Relaxed structures: R3m KNO3(11-20) on I-42d AgAlTe2(101)

5 cells of KNO3(11-20) on 3 of AgAlTe2(101), with [1-102] along [010]; the film is strained by +2.4% and −2.4% in the plane and +0.5% along its normal. The learned potential PET-MAD placed the film on the substrate, for up to three pairs of terminations. DFT then relaxed up to 6 Å on each side of the interface, with the rest of the substrate held and the rest of the film rigid, and the same atoms of each slab alone.

The interface (Ag24Al24K35N35O105Te48), relaxed in r2SCAN+rVV10:
271
Lattice="6.3378 0 0 -3.1689 20.3958 0 0 0 56" pbc="T T F"
Te 1.656 1.178 7.409
Te 4.825 7.977 7.409
Te 1.656 14.775 7.409
Te 1.634 5.383 8.367
Te -1.535 12.182 8.367
Te 1.634 18.98 8.367
Al 2.753 3.091 8.661
Al -0.416 9.889 8.661
Al 2.753 16.688 8.661
Al 0.004 0.51 9.285
Al 3.173 7.308 9.285
Al 0.004 14.107 9.285
Te 4.884 2.64 10.014
Te 1.715 9.439 10.014
Te -1.454 16.238 10.014
Ag 0.147 4.862 10.663
Ag 3.316 11.66 10.663
Ag 0.147 18.459 10.663
Te 4.602 6.777 11.435
Te 1.433 13.576 11.435
Te -1.735 20.374 11.435
Ag 3.149 2.061 12.114
Ag -0.02 8.859 12.114
Ag 3.149 15.658 12.114
Te 1.584 4.203 12.956
Te -1.584 11.002 12.956
Te 1.584 17.8 12.956
Al 3.169 6.212 13.544
Al 0 13.011 13.544
Al 3.169 19.809 13.544
Te 4.882 1.482 14.245
Te 1.713 8.281 14.245
Te -1.456 15.079 14.245
Al 0 3.551 14.945
Al 3.169 10.35 14.945
Al 0 17.148 14.945
Te 4.753 5.56 15.533
Te 1.584 12.359 15.533
Te -1.584 19.157 15.533
Ag 3.169 0.89 16.347
Ag 0 7.689 16.347
Ag 3.169 14.488 16.347
Te 1.456 2.959 17.048
Te 4.625 9.758 17.048
Te 1.456 16.556 17.048
Ag 3.169 5.028 17.749
Ag 0 11.827 17.749
Ag 3.169 18.625 17.749
Te 4.753 0.358 18.564
Te 1.584 7.157 18.564
Te -1.584 13.956 18.564
Al 0 2.368 19.151
Al 3.169 9.166 19.151
Al 0 15.965 19.151
Te 4.882 4.436 19.852
Te 1.713 11.235 19.852
Te -1.456 18.034 19.852
Al 0 6.505 20.553
Al 3.169 13.304 20.553
Al 0 20.102 20.553
Te 1.584 1.716 21.14
Te 4.753 8.514 21.14
Te 1.584 15.313 21.14
Ag 3.169 3.845 21.954
Ag 0 10.643 21.954
Ag 3.169 17.442 21.954
Te 1.456 5.913 22.655
Te -1.713 12.712 22.655
Te 1.456 19.511 22.655
Ag 0 1.184 23.356
Ag 3.169 7.982 23.356
Ag 0 14.781 23.356
Te 4.772 3.326 24.181
Te 1.64 10.141 24.158
Te -1.578 16.909 24.155
Al 0.026 5.309 24.779
Al 3.186 12.168 24.789
Al 0.003 18.905 24.759
Te 1.777 0.64 25.41
Te 4.952 7.445 25.425
Te 1.651 14.196 25.495
Al 3.184 16.253 26.149
Al 3.26 2.673 26.225
Al 0.088 9.527 26.179
Te -1.408 11.646 26.713
Te 1.696 18.386 26.694
Te 1.667 4.72 26.758
Ag 2.814 7.263 27.089
Ag 6.097 0.562 27.188
Ag -0.144 14.108 27.617
Ag 3.263 10.01 27.93
Ag -0.137 17.054 28.072
Te 4.196 1.933 28.512
Ag 0.115 3.347 28.464
Te 1.008 8.78 28.478
Te -2.294 15.602 28.458
O 0.633 13.625 29.973
O 1.437 2.275 30.298
O 1.452 5.543 30.356
O 4.586 10.134 30.487
O 0.328 17.601 30.534
O -1.383 13.182 30.668
N -0.226 13.51 30.909
K 2.51 11.876 31.091
O 0.498 0.531 31.2
O -0.296 4.548 31.167
N -0.886 9.623 31.224
N 1.155 1.586 31.301
K 3.461 3.872 31.339
N 0.66 5.341 31.302
K 2.103 15.676 31.318
K 1.157 20.056 31.256
K 2.679 7.874 31.379
N -0.575 17.413 31.403
O -0.915 8.391 31.452
O -1.169 16.319 31.453
O 0.023 10.321 31.745
O 0.175 13.727 32.088
O -0.847 18.332 32.209
O 1.575 1.96 32.436
O 0.851 5.921 32.406
O 4.704 1.954 32.916
O 2.385 18.104 32.91
O 3.955 6.098 32.997
O 3.406 10.101 33.001
O 3.227 13.837 33.042
K -0.824 11.908 33.895
O 1.27 16.545 33.923
K -2.106 20.037 33.932
O 3.812 0.27 33.958
N 4.402 1.376 33.986
K 0.304 3.743 34.025
O 3.072 4.413 34.045
K -0.298 7.787 34.014
N 1.936 17.609 33.97
N 3.701 5.497 34.064
O 2.35 8.553 34.093
N 3.088 9.565 34.088
O 1.903 12.462 34.074
N 2.638 13.47 34.094
K -1.448 15.922 34.051
O 4.729 1.877 35.089
O 2.186 18.148 35.071
O 4.118 5.955 35.159
O 3.535 10.015 35.169
O 2.823 14.1 35.162
O 1.486 1.905 35.648
O 0.852 5.984 35.648
O 0.218 10.064 35.648
O -0.416 14.143 35.648
O -1.049 18.222 35.648
O 0.868 0.138 36.746
N 1.266 1.329 36.746
K 3.531 3.702 36.746
O 0.235 4.217 36.746
N 0.632 5.408 36.746
K 2.897 7.781 36.746
O -0.399 8.296 36.746
N -0.002 9.487 36.746
K 2.264 11.86 36.746
O -1.033 12.375 36.746
N -0.636 13.566 36.746
K 1.63 15.94 36.746
O -1.667 16.454 36.746
N -1.269 17.645 36.746
K 0.996 20.019 36.746
O 1.486 1.905 37.844
O 0.852 5.984 37.844
O 0.219 10.064 37.844
O -0.415 14.143 37.844
O -1.049 18.222 37.844
O 4.655 1.905 38.379
O 4.021 5.984 38.379
O 3.387 10.064 38.379
O 2.753 14.143 38.379
O 2.12 18.222 38.379
O 4.037 0.138 39.478
N 4.435 1.329 39.477
K 0.362 3.702 39.478
O 3.403 4.217 39.478
N 3.801 5.408 39.477
K -0.272 7.781 39.478
O 2.77 8.296 39.478
N 3.167 9.487 39.477
K -0.905 11.86 39.478
O 2.136 12.375 39.478
N 2.533 13.566 39.477
K -1.539 15.94 39.478
O 1.502 16.454 39.478
N 1.899 17.645 39.477
K -2.173 20.019 39.478
O 4.655 1.905 40.575
O 4.021 5.984 40.575
O 3.387 10.064 40.575
O 2.754 14.143 40.575
O 2.12 18.222 40.575
O 1.486 1.905 41.111
O 0.852 5.984 41.111
O 0.218 10.064 41.111
O -0.416 14.143 41.111
O -1.049 18.222 41.111
O 0.868 0.138 42.209
N 1.266 1.329 42.209
K 3.531 3.702 42.209
O 0.235 4.217 42.209
N 0.632 5.408 42.209
K 2.897 7.781 42.209
O -0.399 8.296 42.209
N -0.002 9.487 42.209
K 2.264 11.86 42.209
O -1.033 12.375 42.209
N -0.636 13.566 42.209
K 1.63 15.94 42.209
O -1.667 16.454 42.209
N -1.269 17.645 42.209
K 0.996 20.019 42.209
O 1.486 1.905 43.306
O 0.852 5.984 43.306
O 0.219 10.064 43.306
O -0.415 14.143 43.306
O -1.049 18.222 43.306
O 4.725 1.861 43.851
O 4.091 5.94 43.851
O 3.457 10.02 43.851
O 2.824 14.099 43.851
O 2.19 18.178 43.851
N 4.398 1.354 44.949
N 3.764 5.433 44.949
N 3.13 9.512 44.949
N 2.497 13.591 44.949
N 1.863 17.671 44.949
O 3.742 0.289 44.978
K 0.384 3.719 44.973
O 3.108 4.368 44.978
K -0.25 7.798 44.973
O 2.475 8.447 44.978
K -0.883 11.877 44.973
O 1.841 12.526 44.978
K -1.517 15.956 44.973
O 1.207 16.605 44.978
K -2.151 20.035 44.973
O 4.776 1.885 46.017
O 4.142 5.964 46.017
O 3.508 10.043 46.017
O 2.875 14.123 46.017
O 2.241 18.202 46.017
O 1.615 1.933 46.619
O 0.981 6.013 46.619
O 0.347 10.092 46.619
O -0.287 14.171 46.619
O -0.92 18.25 46.619
O 0.597 0.387 47.749
N 1.512 1.228 47.656
K 3.678 3.686 47.691
O -0.037 4.466 47.749
N 0.878 5.307 47.656
K 3.044 7.765 47.691
O -0.671 8.546 47.749
N 0.245 9.386 47.656
K 2.41 11.844 47.691
O -1.305 12.625 47.749
N -0.389 13.466 47.656
K 1.776 15.923 47.691
O -1.938 16.704 47.749
N -1.023 17.545 47.656
K 1.142 20.002 47.691
O 2.359 1.354 48.571
O 1.726 5.433 48.571
O 1.092 9.512 48.571
O 0.458 13.591 48.571
O -0.176 17.67 48.571
